Relaxed structures from a DFT study of atomic I adsorbed on Si/Ti-terminated Ti5Si3(0001)

They can include metastable forms and reference structures, such as a clean host or a free molecule. Learned potentials proposed many of the starting structures, and made any amorphous part.

A slab (ISi36Ti54, net moment 3.8 μB), relaxed in rev-vdW-DF2 with the first 48 atoms held:
91
Lattice="12.894 0 0 -6.447 11.1665 0 0 0 22.5" pbc="T T F"
Si 6.447 0.807 6
Si 2.525 1.458 6
Si 10.369 1.458 6
Ti 0 1.858 6
Ti 4.838 2.793 6
Ti 8.056 2.793 6
Si 0 4.529 6
Si 3.922 5.18 6
Si 8.972 5.18 6
Ti 6.447 5.58 6
Ti -1.609 6.515 6
Ti 1.609 6.515 6
Si 6.447 8.251 6
Si -2.525 8.902 6
Si 2.525 8.902 6
Ti 0 9.303 6
Ti -4.838 10.237 6
Ti 4.838 10.237 6
Ti 4.298 0 7.276
Ti 8.596 0 7.276
Ti -2.149 3.722 7.276
Ti 2.149 3.722 7.276
Ti -4.298 7.444 7.276
Ti 4.298 7.444 7.276
Ti 1.609 0.929 8.552
Ti 11.285 0.929 8.552
Ti 6.447 1.864 8.552
Si 3.922 2.264 8.552
Si 8.972 2.264 8.552
Si 0 2.915 8.552
Ti 4.838 4.651 8.552
Ti 8.056 4.651 8.552
Ti 0 5.586 8.552
Si -2.525 5.987 8.552
Si 2.525 5.987 8.552
Si 6.447 6.637 8.552
Ti -1.609 8.373 8.552
Ti 1.609 8.373 8.552
Ti 6.447 9.308 8.552
Si -3.922 9.709 8.552
Si 3.922 9.709 8.552
Si 0 10.36 8.552
Ti 4.298 0 9.829
Ti 8.596 0 9.829
Ti -2.149 3.722 9.829
Ti 2.149 3.722 9.829
Ti -4.298 7.444 9.829
Ti 4.298 7.444 9.829
Ti 0 1.818 11.05
Ti -4.874 10.258 11.049
Ti 4.873 10.258 11.05
Si 6.447 0.778 11.083
Si 2.55 1.472 11.113
Si 10.342 1.473 11.114
Ti 4.866 2.809 11.083
Ti 8.027 2.81 11.082
Si 0 4.479 11.122
Si 3.897 5.194 11.083
Si 8.996 5.194 11.083
Ti 6.447 5.548 11.083
Ti -1.582 6.531 11.082
Ti 1.582 6.531 11.08
Si 6.447 8.222 11.113
Si -2.57 8.928 11.122
Si 2.568 8.927 11.122
Ti 0 9.271 11.082
Ti 4.323 0.03 12.536
Ti 8.57 0.029 12.536
Ti 2.188 3.728 12.536
Ti 10.707 3.73 12.536
Ti 4.312 7.408 12.536
Ti 8.582 7.407 12.536
Ti 1.628 0.94 13.525
Ti 11.265 0.94 13.523
Ti 6.447 1.852 13.472
Si 0 2.941 13.546
Ti 4.828 4.657 13.473
Ti 8.066 4.657 13.472
Ti 0.001 5.593 13.482
Ti -1.605 8.371 13.482
Ti 1.604 8.37 13.481
Ti 6.447 9.286 13.525
Si -3.9 9.696 13.545
Si 3.9 9.696 13.546
Si 3.954 2.283 13.695
Si 8.941 2.282 13.692
Si -2.491 6.006 13.689
Si 2.492 6.006 13.687
Si 6.447 6.601 13.695
Si 0 10.321 13.688
I -0.001 0 15.681
